Relaxed surfaces of Bi13O20 (I23)

Miller indices refer to the conventional cell with roughly a = 10.3 Å. A slab's termination, or an adsorbate's site, needn't be the most stable one. Unless it was free, the lattice is the bulk crystal's, which may come from another functional.

A (301) slab (39 Bi and 60 O atoms, net moment 1.1 μB), relaxed in r2SCAN with the first 39 atoms held:
99
Lattice="10.3218 0 0 5.1609 16.3202 0 0 0 24.1517" pbc="T T F"
Bi 12.168 13.477 10.289
O 6.386 4.039 10.361
Bi 8.475 13.792 10.394
Bi 8.475 2.528 10.494
O 6.386 12.281 10.526
Bi 1.846 2.843 10.599
O 10.228 1.168 10.741
Bi 3.332 9.964 10.87
O 7.088 15.494 10.857
O 8.943 10.555 11.143
O 3.234 4.483 11.25
Bi 6.99 9.859 11.185
O 11.7 10.496 11.321
O 14.258 14.606 11.301
Bi 5.327 0.481 11.378
O 10.416 3.783 11.613
Bi 10.156 5.841 11.617
O 2.668 7.635 11.722
O 7.654 7.813 11.781
Bi 5.161 13.056 12.076
O 2.493 1.979 12.371
O 7.829 2.157 12.43
Bi 4.995 3.951 12.534
O 5.255 6.009 12.539
Bi 10.488 9.311 12.774
O 11.7 15.617 12.83
O 8.394 5.309 12.902
O 3.936 11.507 12.851
O 8.943 15.557 13.009
Bi 6.99 16.253 12.966
O 7.088 10.618 13.295
Bi 13.654 16.148 13.281
O 5.067 8.624 13.411
Bi 7.007 6.949 13.553
O 6.386 13.831 13.625
Bi 3.314 7.264 13.658
O 11.547 5.753 13.79
Bi 8.475 12.32 13.758
Bi 12.168 12.635 13.863
O 4.015 11.113 7.161
Bi 7.646 8.699 7.318
Bi 3.938 9.043 7.327
O 6.931 2.483 7.84
O 7.491 6.555 7.845
Bi 7.278 0.389 7.994
O 9.223 0.848 8.038
Bi 9.674 5.983 8.042
O 9.68 8.047 8.017
Bi 8.778 16.312 8.143
Bi 4.509 12.744 8.322
O 1.793 0.864 8.418
O 5.702 8.733 8.372
O 13.066 14.015 8.456
O 7.93 14.399 8.496
Bi 5.219 3.374 8.618
O 4.802 5.56 8.649
O 8.026 10.178 8.742
O 13.077 8.956 9.012
Bi 10.12 10.408 9.345
Bi 5.432 16.003 9.314
O 10.392 12.515 9.399
O 11.42 5.71 9.535
O 4.274 1.621 9.598
Bi 6.624 6.243 9.825
O 8.772 5.553 9.919
Bi 3.06 6.338 9.991
O 13.765 11.965 9.974
O 10.106 15.271 9.995
O 7.194 0.643 10.134
O 12.355 9.149 14.017
Bi 8.22 3.454 14.161
O 3.611 4.239 14.233
O 10.106 10.841 14.157
O 13.765 14.147 14.178
Bi 1.463 3.549 14.327
O 6.259 4.083 14.617
O 9.435 8.171 14.553
Bi 5.432 10.11 14.838
O 10.392 13.597 14.753
Bi 10.12 15.704 14.806
O 7.916 0.836 15.14
O 8.026 15.935 15.409
O 9.963 4.232 15.503
Bi 10.38 6.418 15.533
O 6.954 8.928 15.734
O 7.93 11.713 15.656
O 13.066 12.097 15.696
O 0.541 1.059 15.78
Bi 4.509 13.369 15.829
Bi 8.778 9.8 16.009
O 4.519 1.745 16.135
Bi 4.514 3.809 16.11
O 4.062 8.944 16.114
Bi 12.439 9.403 16.158
O 2.33 3.237 16.306
O 12.092 7.309 16.312
Bi 9.099 0.75 16.824
Bi 2.485 1.093 16.833
O 14.337 14.999 16.991

A (301) slab with H added as an adsorbate (39 Bi, 1 H and 60 O atoms), relaxed in r2SCAN with the first 63 atoms held:
100
Lattice="10.3218 0 0 5.1609 16.3202 0 0 0 24.1517" pbc="T T F"
O 4.015 11.113 5.911
Bi 7.646 8.699 6.068
Bi 3.938 9.043 6.077
O 6.931 2.483 6.59
O 7.491 6.555 6.595
Bi 7.278 0.389 6.744
O 9.223 0.848 6.788
Bi 9.674 5.983 6.792
O 9.68 8.047 6.767
Bi 8.778 16.312 6.893
O 5.702 8.733 7.122
Bi 4.509 12.744 7.072
O 1.793 0.864 7.168
O 13.066 14.015 7.206
O 7.93 14.399 7.246
Bi 5.219 3.374 7.368
O 4.802 5.56 7.399
O 8.026 10.178 7.492
O 13.077 8.956 7.762
Bi 10.12 10.408 8.095
O 10.392 12.515 8.149
Bi 5.432 16.003 8.064
O 4.274 1.621 8.348
O 11.42 5.71 8.285
Bi 6.624 6.243 8.575
O 8.772 5.553 8.669
Bi 3.06 6.338 8.741
O 13.765 11.965 8.724
O 10.106 15.271 8.745
O 7.194 0.643 8.884
Bi 12.168 13.477 9.039
O 6.386 4.039 9.111
Bi 8.475 13.792 9.144
Bi 8.475 2.528 9.244
Bi 1.846 2.843 9.349
O 6.386 12.281 9.276
O 10.228 1.168 9.491
Bi 3.332 9.964 9.62
O 7.088 15.494 9.607
Bi 6.99 9.859 9.935
O 8.943 10.555 9.893
O 3.234 4.483 10
Bi 5.327 0.481 10.128
O 11.7 10.496 10.071
O 14.258 14.606 10.051
O 10.416 3.783 10.363
Bi 10.156 5.841 10.367
O 2.668 7.635 10.472
O 7.654 7.813 10.531
Bi 5.161 13.056 10.826
O 2.493 1.979 11.121
O 7.829 2.157 11.18
Bi 4.995 3.951 11.284
O 5.255 6.009 11.289
Bi 10.488 9.311 11.524
O 3.936 11.507 11.601
O 11.7 15.617 11.58
O 8.394 5.309 11.652
Bi 6.99 16.253 11.716
O 8.943 15.557 11.759
O 7.088 10.618 12.045
Bi 13.654 16.148 12.031
O 5.067 8.624 12.161
Bi 6.973 6.996 12.305
Bi 3.35 7.342 12.475
Bi 8.385 12.358 12.649
O 6.043 13.756 12.587
Bi 8.316 3.434 12.817
O 12.299 9.17 12.816
Bi 12.134 12.518 12.762
O 9.982 10.826 12.929
O 11.29 5.695 12.958
O 3.664 4.269 13.057
O 13.512 14.231 13.125
Bi 1.511 3.575 13.328
O 6.354 3.907 13.281
O 9.377 8.166 13.323
Bi 5.417 10.123 13.598
O 10.327 13.5 13.578
Bi 10.163 15.608 13.565
O 8.143 1.084 13.848
O 8.154 15.681 14.329
O 0.855 1.163 14.386
Bi 10.109 6.474 14.504
O 6.907 8.9 14.492
O 7.816 11.671 14.496
O 13.134 11.98 14.5
Bi 4.613 13.452 14.497
O 4.513 1.668 14.714
O 3.971 8.757 14.691
Bi 8.745 9.765 14.77
Bi 4.643 3.74 14.857
O 10.2 3.919 14.996
Bi 12.418 9.46 14.958
O 2.504 3.31 15.252
O 11.661 7.502 15.348
Bi 9.393 0.948 15.487
Bi 2.649 0.979 15.595
O 14.725 15.216 15.59
H 10.811 3.794 15.735

A (301) slab (39 Bi and 60 O atoms, net moment 1 μB), relaxed in r2SCAN with the first 63 atoms held:
99
Lattice="10.3218 0 0 5.1609 16.3202 0 0 0 24.1517" pbc="T T F"
O 4.015 11.113 5.911
Bi 7.646 8.699 6.068
Bi 3.938 9.043 6.077
O 6.931 2.483 6.59
O 7.491 6.555 6.595
Bi 7.278 0.389 6.744
O 9.223 0.848 6.788
Bi 9.674 5.983 6.792
O 9.68 8.047 6.767
Bi 8.778 16.312 6.893
O 5.702 8.733 7.122
Bi 4.509 12.744 7.072
O 1.793 0.864 7.168
O 13.066 14.015 7.206
O 7.93 14.399 7.246
Bi 5.219 3.374 7.368
O 4.802 5.56 7.399
O 8.026 10.178 7.492
O 13.077 8.956 7.762
Bi 10.12 10.408 8.095
O 10.392 12.515 8.149
Bi 5.432 16.003 8.064
O 4.274 1.621 8.348
O 11.42 5.71 8.285
Bi 6.624 6.243 8.575
O 8.772 5.553 8.669
Bi 3.06 6.338 8.741
O 13.765 11.965 8.724
O 10.106 15.271 8.745
O 7.194 0.643 8.884
Bi 12.168 13.477 9.039
O 6.386 4.039 9.111
Bi 8.475 13.792 9.144
Bi 8.475 2.528 9.244
Bi 1.846 2.843 9.349
O 6.386 12.281 9.276
O 10.228 1.168 9.491
Bi 3.332 9.964 9.62
O 7.088 15.494 9.607
Bi 6.99 9.859 9.935
O 8.943 10.555 9.893
O 3.234 4.483 10
Bi 5.327 0.481 10.128
O 11.7 10.496 10.071
O 14.258 14.606 10.051
O 10.416 3.783 10.363
Bi 10.156 5.841 10.367
O 2.668 7.635 10.472
O 7.654 7.813 10.531
Bi 5.161 13.056 10.826
O 2.493 1.979 11.121
O 7.829 2.157 11.18
Bi 4.995 3.951 11.284
O 5.255 6.009 11.289
Bi 10.488 9.311 11.524
O 3.936 11.507 11.601
O 11.7 15.617 11.58
O 8.394 5.309 11.652
Bi 6.99 16.253 11.716
O 8.943 15.557 11.759
O 7.088 10.618 12.045
Bi 13.654 16.148 12.031
O 5.067 8.624 12.161
Bi 6.953 7.017 12.316
Bi 3.343 7.346 12.481
O 6.021 13.762 12.611
Bi 8.381 12.353 12.676
O 12.302 9.201 12.804
Bi 12.187 12.497 12.776
Bi 8.194 3.458 12.861
O 11.294 5.712 12.929
O 3.628 4.313 12.986
O 9.926 10.777 12.959
O 13.5 14.233 13.119
Bi 1.448 3.55 13.174
O 6.271 4.02 13.389
O 9.402 8.085 13.386
Bi 5.414 10.145 13.594
O 10.341 13.491 13.566
Bi 10.164 15.585 13.571
O 8.102 1.211 13.778
O 0.933 1.174 14.174
O 9.707 3.575 14.403
O 8.188 15.614 14.4
Bi 10.177 6.447 14.525
O 6.912 8.896 14.452
O 7.808 11.664 14.519
O 13.18 11.982 14.507
Bi 4.648 13.572 14.516
O 4.382 1.757 14.652
O 3.983 8.779 14.685
Bi 8.745 9.751 14.78
Bi 4.444 3.84 14.861
Bi 12.432 9.485 14.957
O 2.307 3.418 15.15
Bi 9.477 1.217 15.34
O 11.725 7.516 15.318
O 14.76 15.428 15.411
Bi 2.595 0.991 15.527

A (301) slab (39 Bi and 60 O atoms, net moment 1 μB), relaxed in HSE06+D4 with the first 63 atoms held:
99
Lattice="10.3218 0 0 5.1609 16.3202 0 0 0 24.1517" pbc="T T F"
O 4.015 11.113 5.911
Bi 7.646 8.699 6.068
Bi 3.938 9.043 6.077
O 6.931 2.483 6.59
O 7.491 6.555 6.595
Bi 7.278 0.389 6.744
O 9.223 0.848 6.788
Bi 9.674 5.983 6.792
O 9.68 8.047 6.767
Bi 8.778 16.312 6.893
O 5.702 8.733 7.122
Bi 4.509 12.744 7.072
O 1.793 0.864 7.168
O 13.066 14.015 7.206
O 7.93 14.399 7.246
Bi 5.219 3.374 7.368
O 4.802 5.56 7.399
O 8.026 10.178 7.492
O 13.077 8.956 7.762
Bi 10.12 10.408 8.095
O 10.392 12.515 8.149
Bi 5.432 16.003 8.064
O 4.274 1.621 8.348
O 11.42 5.71 8.285
Bi 6.624 6.243 8.575
O 8.772 5.553 8.669
Bi 3.06 6.338 8.741
O 13.765 11.965 8.724
O 10.106 15.271 8.745
O 7.194 0.643 8.884
Bi 12.168 13.477 9.039
O 6.386 4.039 9.111
Bi 8.475 13.792 9.144
Bi 8.475 2.528 9.244
Bi 1.846 2.843 9.349
O 6.386 12.281 9.276
O 10.228 1.168 9.491
Bi 3.332 9.964 9.62
O 7.088 15.494 9.607
Bi 6.99 9.859 9.935
O 8.943 10.555 9.893
O 3.234 4.483 10
Bi 5.327 0.481 10.128
O 11.7 10.496 10.071
O 14.258 14.606 10.051
O 10.416 3.783 10.363
Bi 10.156 5.841 10.367
O 2.668 7.635 10.472
O 7.654 7.813 10.531
Bi 5.161 13.056 10.826
O 2.493 1.979 11.121
O 7.829 2.157 11.18
Bi 4.995 3.951 11.284
O 5.255 6.009 11.289
Bi 10.488 9.311 11.524
O 3.936 11.507 11.601
O 11.7 15.617 11.58
O 8.394 5.309 11.652
Bi 6.99 16.253 11.716
O 8.943 15.557 11.759
O 7.088 10.618 12.045
Bi 13.654 16.148 12.031
O 5.067 8.624 12.161
Bi 6.954 6.992 12.279
Bi 3.361 7.334 12.424
O 6.141 13.74 12.426
Bi 8.379 12.317 12.62
Bi 8.17 3.463 12.826
O 12.3 9.174 12.789
Bi 12.162 12.541 12.806
O 3.599 4.291 12.947
O 11.302 5.685 12.908
O 9.928 10.764 12.943
O 13.611 14.182 12.979
Bi 1.427 3.543 13.106
O 6.259 4.015 13.371
O 9.438 8.085 13.386
O 10.381 13.527 13.53
Bi 10.141 15.615 13.541
Bi 5.422 10.117 13.586
O 8.06 1.148 13.759
O 0.848 1.078 14.165
O 9.682 3.556 14.338
O 6.933 8.912 14.423
O 8.167 15.628 14.353
Bi 10.192 6.437 14.48
O 7.836 11.671 14.475
Bi 4.563 13.549 14.54
O 4.347 1.744 14.6
O 13.155 12.167 14.588
O 3.988 8.807 14.695
Bi 8.753 9.767 14.743
Bi 4.411 3.809 14.801
Bi 12.419 9.426 14.916
O 2.275 3.358 15.068
Bi 9.407 1.142 15.31
O 11.741 7.491 15.288
O 14.54 15.354 15.449
Bi 2.551 0.994 15.466

A (301) slab with H added as an adsorbate (39 Bi, 1 H and 60 O atoms), relaxed in HSE06+D4 with the first 63 atoms held:
100
Lattice="10.3218 0 0 5.1609 16.3202 0 0 0 24.1517" pbc="T T F"
O 4.015 11.113 5.911
Bi 7.646 8.699 6.068
Bi 3.938 9.043 6.077
O 6.931 2.483 6.59
O 7.491 6.555 6.595
Bi 7.278 0.389 6.744
O 9.223 0.848 6.788
Bi 9.674 5.983 6.792
O 9.68 8.047 6.767
Bi 8.778 16.312 6.893
O 5.702 8.733 7.122
Bi 4.509 12.744 7.072
O 1.793 0.864 7.168
O 13.066 14.015 7.206
O 7.93 14.399 7.246
Bi 5.219 3.374 7.368
O 4.802 5.56 7.399
O 8.026 10.178 7.492
O 13.077 8.956 7.762
Bi 10.12 10.408 8.095
O 10.392 12.515 8.149
Bi 5.432 16.003 8.064
O 4.274 1.621 8.348
O 11.42 5.71 8.285
Bi 6.624 6.243 8.575
O 8.772 5.553 8.669
Bi 3.06 6.338 8.741
O 13.765 11.965 8.724
O 10.106 15.271 8.745
O 7.194 0.643 8.884
Bi 12.168 13.477 9.039
O 6.386 4.039 9.111
Bi 8.475 13.792 9.144
Bi 8.475 2.528 9.244
Bi 1.846 2.843 9.349
O 6.386 12.281 9.276
O 10.228 1.168 9.491
Bi 3.332 9.964 9.62
O 7.088 15.494 9.607
Bi 6.99 9.859 9.935
O 8.943 10.555 9.893
O 3.234 4.483 10
Bi 5.327 0.481 10.128
O 11.7 10.496 10.071
O 14.258 14.606 10.051
O 10.416 3.783 10.363
Bi 10.156 5.841 10.367
O 2.668 7.635 10.472
O 7.654 7.813 10.531
Bi 5.161 13.056 10.826
O 2.493 1.979 11.121
O 7.829 2.157 11.18
Bi 4.995 3.951 11.284
O 5.255 6.009 11.289
Bi 10.488 9.311 11.524
O 3.936 11.507 11.601
O 11.7 15.617 11.58
O 8.394 5.309 11.652
Bi 6.99 16.253 11.716
O 8.943 15.557 11.759
O 7.088 10.618 12.045
Bi 13.654 16.148 12.031
O 5.067 8.624 12.161
Bi 6.96 6.978 12.269
Bi 3.355 7.335 12.425
O 6.126 13.741 12.434
Bi 8.398 12.314 12.591
Bi 12.106 12.544 12.749
Bi 8.296 3.443 12.782
O 12.299 9.148 12.796
O 11.297 5.702 12.912
O 10.009 10.833 12.896
O 3.642 4.269 13.021
O 13.588 14.192 13.01
Bi 1.498 3.591 13.253
O 6.347 3.909 13.265
O 9.402 8.197 13.324
O 10.356 13.523 13.534
Bi 10.147 15.621 13.531
Bi 5.42 10.097 13.593
O 8.113 1.022 13.839
O 8.142 15.681 14.29
O 0.804 1.092 14.362
Bi 10.125 6.477 14.447
O 7.856 11.669 14.448
O 6.915 8.915 14.483
O 13.101 12.089 14.518
Bi 4.539 13.42 14.489
O 4.478 1.662 14.645
O 3.971 8.794 14.7
Bi 8.744 9.772 14.75
Bi 4.611 3.718 14.8
O 10.229 3.942 14.932
Bi 12.401 9.42 14.914
O 2.477 3.273 15.166
O 11.676 7.481 15.301
Bi 9.356 0.885 15.454
Bi 2.621 0.979 15.527
O 14.582 15.152 15.581
H 10.855 3.802 15.654

A (301) slab with OH added as an adsorbate (39 Bi, 1 H and 61 O atoms), relaxed in r2SCAN with the first 63 atoms held:
101
Lattice="10.3218 0 0 5.1609 16.3202 0 0 0 24.1517" pbc="T T F"
O 4.015 11.113 5.911
Bi 7.646 8.699 6.068
Bi 3.938 9.043 6.077
O 6.931 2.483 6.59
O 7.491 6.555 6.595
Bi 7.278 0.389 6.744
O 9.223 0.848 6.788
Bi 9.674 5.983 6.792
O 9.68 8.047 6.767
Bi 8.778 16.312 6.893
O 5.702 8.733 7.122
Bi 4.509 12.744 7.072
O 1.793 0.864 7.168
O 13.066 14.015 7.206
O 7.93 14.399 7.246
Bi 5.219 3.374 7.368
O 4.802 5.56 7.399
O 8.026 10.178 7.492
O 13.077 8.956 7.762
Bi 10.12 10.408 8.095
O 10.392 12.515 8.149
Bi 5.432 16.003 8.064
O 4.274 1.621 8.348
O 11.42 5.71 8.285
Bi 6.624 6.243 8.575
O 8.772 5.553 8.669
Bi 3.06 6.338 8.741
O 13.765 11.965 8.724
O 10.106 15.271 8.745
O 7.194 0.643 8.884
Bi 12.168 13.477 9.039
O 6.386 4.039 9.111
Bi 8.475 13.792 9.144
Bi 8.475 2.528 9.244
Bi 1.846 2.843 9.349
O 6.386 12.281 9.276
O 10.228 1.168 9.491
Bi 3.332 9.964 9.62
O 7.088 15.494 9.607
Bi 6.99 9.859 9.935
O 8.943 10.555 9.893
O 3.234 4.483 10
Bi 5.327 0.481 10.128
O 11.7 10.496 10.071
O 14.258 14.606 10.051
O 10.416 3.783 10.363
Bi 10.156 5.841 10.367
O 2.668 7.635 10.472
O 7.654 7.813 10.531
Bi 5.161 13.056 10.826
O 2.493 1.979 11.121
O 7.829 2.157 11.18
Bi 4.995 3.951 11.284
O 5.255 6.009 11.289
Bi 10.488 9.311 11.524
O 3.936 11.507 11.601
O 11.7 15.617 11.58
O 8.394 5.309 11.652
Bi 6.99 16.253 11.716
O 8.943 15.557 11.759
O 7.088 10.618 12.045
Bi 13.654 16.148 12.031
O 5.067 8.624 12.161
O 6.297 13.945 12.206
Bi 6.837 7.11 12.324
Bi 3.285 7.352 12.474
O 10.267 11.067 12.622
Bi 12.064 12.632 12.618
O 11.259 5.758 12.686
O 12.348 9.203 12.72
Bi 8.08 3.521 12.752
Bi 1.392 3.603 13.012
O 3.58 4.221 12.972
Bi 8.42 12.124 12.992
O 6.266 4.054 13.371
O 13.383 14.443 13.386
Bi 10.135 15.658 13.521
Bi 5.325 10.224 13.621
O 10.374 13.62 13.64
O 8.107 1.454 13.69
O 9.568 8.21 13.764
H 5.786 13.573 13.887
O 9.557 3.781 14.091
O 12.84 11.86 14.343
O 8.099 15.636 14.3
O 0.868 1.467 14.417
O 6.674 8.697 14.428
Bi 10.553 6.336 14.596
O 5.522 13.124 14.719
Bi 12.267 9.598 14.847
O 8.297 11.138 14.807
O 3.915 9.179 14.859
Bi 3.955 4.096 15.024
O 1.866 4.289 15.03
O 12.232 7.392 14.974
O 3.823 2.018 15.099
Bi 8.439 9.159 15.306
Bi 14 13.84 15.323
Bi 9.315 1.566 15.417
Bi 2.337 0.665 15.684
O 14.652 15.859 15.697

A (301) slab with OH added as an adsorbate (39 Bi, 1 H and 61 O atoms), relaxed in HSE06+D4 with the first 63 atoms held:
101
Lattice="10.3218 0 0 5.1609 16.3202 0 0 0 24.1517" pbc="T T F"
O 4.015 11.113 5.911
Bi 7.646 8.699 6.068
Bi 3.938 9.043 6.077
O 6.931 2.483 6.59
O 7.491 6.555 6.595
Bi 7.278 0.389 6.744
O 9.223 0.848 6.788
Bi 9.674 5.983 6.792
O 9.68 8.047 6.767
Bi 8.778 16.312 6.893
O 5.702 8.733 7.122
Bi 4.509 12.744 7.072
O 1.793 0.864 7.168
O 13.066 14.015 7.206
O 7.93 14.399 7.246
Bi 5.219 3.374 7.368
O 4.802 5.56 7.399
O 8.026 10.178 7.492
O 13.077 8.956 7.762
Bi 10.12 10.408 8.095
O 10.392 12.515 8.149
Bi 5.432 16.003 8.064
O 4.274 1.621 8.348
O 11.42 5.71 8.285
Bi 6.624 6.243 8.575
O 8.772 5.553 8.669
Bi 3.06 6.338 8.741
O 13.765 11.965 8.724
O 10.106 15.271 8.745
O 7.194 0.643 8.884
Bi 12.168 13.477 9.039
O 6.386 4.039 9.111
Bi 8.475 13.792 9.144
Bi 8.475 2.528 9.244
Bi 1.846 2.843 9.349
O 6.386 12.281 9.276
O 10.228 1.168 9.491
Bi 3.332 9.964 9.62
O 7.088 15.494 9.607
Bi 6.99 9.859 9.935
O 8.943 10.555 9.893
O 3.234 4.483 10
Bi 5.327 0.481 10.128
O 11.7 10.496 10.071
O 14.258 14.606 10.051
O 10.416 3.783 10.363
Bi 10.156 5.841 10.367
O 2.668 7.635 10.472
O 7.654 7.813 10.531
Bi 5.161 13.056 10.826
O 2.493 1.979 11.121
O 7.829 2.157 11.18
Bi 4.995 3.951 11.284
O 5.255 6.009 11.289
Bi 10.488 9.311 11.524
O 3.936 11.507 11.601
O 11.7 15.617 11.58
O 8.394 5.309 11.652
Bi 6.99 16.253 11.716
O 8.943 15.557 11.759
O 7.088 10.618 12.045
Bi 13.654 16.148 12.031
O 5.067 8.624 12.161
O 6.288 13.933 12.179
Bi 6.832 7.098 12.293
Bi 3.29 7.365 12.444
O 11.273 5.762 12.639
O 10.266 11.068 12.585
Bi 12.05 12.634 12.586
Bi 8.08 3.521 12.704
O 12.34 9.19 12.698
O 3.585 4.215 12.943
Bi 1.399 3.617 12.952
Bi 8.426 12.104 12.951
O 6.29 4.044 13.329
O 13.409 14.424 13.328
Bi 10.134 15.647 13.493
O 8.109 1.454 13.648
Bi 5.333 10.205 13.604
O 10.385 13.624 13.593
O 9.555 8.21 13.702
H 5.802 13.56 13.833
O 9.559 3.76 13.998
O 0.87 1.453 14.334
O 12.814 11.865 14.299
O 8.112 15.64 14.28
O 6.679 8.705 14.415
Bi 10.546 6.345 14.521
O 5.527 13.123 14.664
O 3.904 9.19 14.825
Bi 12.269 9.604 14.801
O 8.317 11.122 14.753
O 12.188 7.41 14.946
Bi 3.924 4.099 14.987
O 1.856 4.291 14.966
O 3.798 2.035 15.072
Bi 8.454 9.156 15.246
Bi 9.331 1.552 15.337
Bi 14.016 13.838 15.255
Bi 2.322 0.677 15.62
O 14.646 15.854 15.617
